Relaxed structures from a DFT study of the reaction MoCl5* + H* → MoCl4* + HCl* on Si-terminated tetragonal MoSi2(112) precovered with 7.3 H per nm²

They can include metastable forms and reference structures, such as a clean host or a free molecule. Learned potentials proposed many of the starting structures, and made any amorphous part.

A slab (H9Mo24Si60), relaxed in rev-vdW-DF2 with the first 48 atoms held:
93
Lattice="12.8556 0 0 -3.222 9.6417 0 0 0 25" pbc="T T F"
Si 3.178 3.18 6
Si 9.606 3.18 6
Si -0.039 6.394 6
Si 6.389 6.394 6
Si 3.172 9.608 6
Si 9.6 9.608 6
Si 5.609 2.397 6.673
Si 12.036 2.397 6.673
Si 2.392 5.611 6.673
Si 8.82 5.611 6.673
Si -0.825 8.825 6.673
Si 5.603 8.825 6.673
Mo 1.581 1.583 7.321
Mo 8.009 1.583 7.321
Mo 4.793 4.797 7.321
Mo 11.22 4.797 7.321
Mo 1.576 8.011 7.321
Mo 8.004 8.011 7.321
Si 3.982 0.769 7.968
Si 10.41 0.769 7.968
Si 0.765 3.983 7.968
Si 7.193 3.983 7.968
Si 3.977 7.197 7.968
Si 10.404 7.197 7.968
Si 3.196 3.199 8.641
Si 9.624 3.199 8.641
Si -0.02 6.413 8.641
Si 6.407 6.413 8.641
Si 3.191 9.627 8.641
Si 9.619 9.627 8.641
Mo 5.597 2.385 9.289
Mo 12.024 2.385 9.289
Mo 2.38 5.599 9.289
Mo 8.808 5.599 9.289
Mo -0.836 8.813 9.289
Mo 5.591 8.813 9.289
Si 1.57 1.571 9.937
Si 7.997 1.571 9.937
Si 4.781 4.785 9.937
Si 11.209 4.785 9.937
Si 1.564 7.999 9.937
Si 7.992 7.999 9.937
Si 4 0.787 10.609
Si 10.428 0.787 10.609
Si 0.784 4.001 10.609
Si 7.212 4.001 10.609
Si 3.995 7.215 10.609
Si 10.423 7.215 10.609
Mo 3.173 3.173 11.301
Mo 9.633 3.185 11.31
Mo -0.005 6.41 11.321
Mo 6.397 6.397 11.281
Mo 3.179 9.64 11.318
Mo 9.604 9.629 11.306
Si 5.577 8.845 11.827
Si 5.606 2.376 11.908
Si 12.014 2.405 11.887
Si 2.382 5.608 11.882
Si 8.829 5.585 11.879
Si -0.818 8.808 11.881
Si 8.008 1.601 12.593
Si 11.226 4.8 12.599
Si 1.591 8.013 12.589
Si 1.574 1.577 12.682
Si 4.771 4.785 12.659
Si 8.005 7.978 12.655
Mo 3.997 0.79 13.24
Mo 10.434 0.797 13.226
Mo 0.793 4.01 13.232
Mo 7.248 4.027 13.177
Mo -2.404 7.222 13.168
Mo 4.014 7.218 13.163
Si 9.52 3.086 13.884
Si 3.141 3.166 13.881
Si -0.139 6.307 13.887
Si 6.37 6.31 13.877
Si 3.072 9.492 13.893
Si 9.576 9.563 13.86
Si 5.84 8.611 14.228
Si 5.506 2.725 14.436
Si 8.726 5.857 14.384
Si -0.533 2.228 14.509
H 10.54 4.052 14.546
Si 2.649 5.525 14.503
Si -0.97 9.042 14.515
H 7.167 0.884 14.639
H 0.856 7.171 14.703
H 3.838 0.397 14.948
H 0.328 3.91 14.921
H 9.869 0.323 14.954
H -0.689 2.206 16.004
H 2.484 5.525 16.004
H -0.992 8.876 16.009
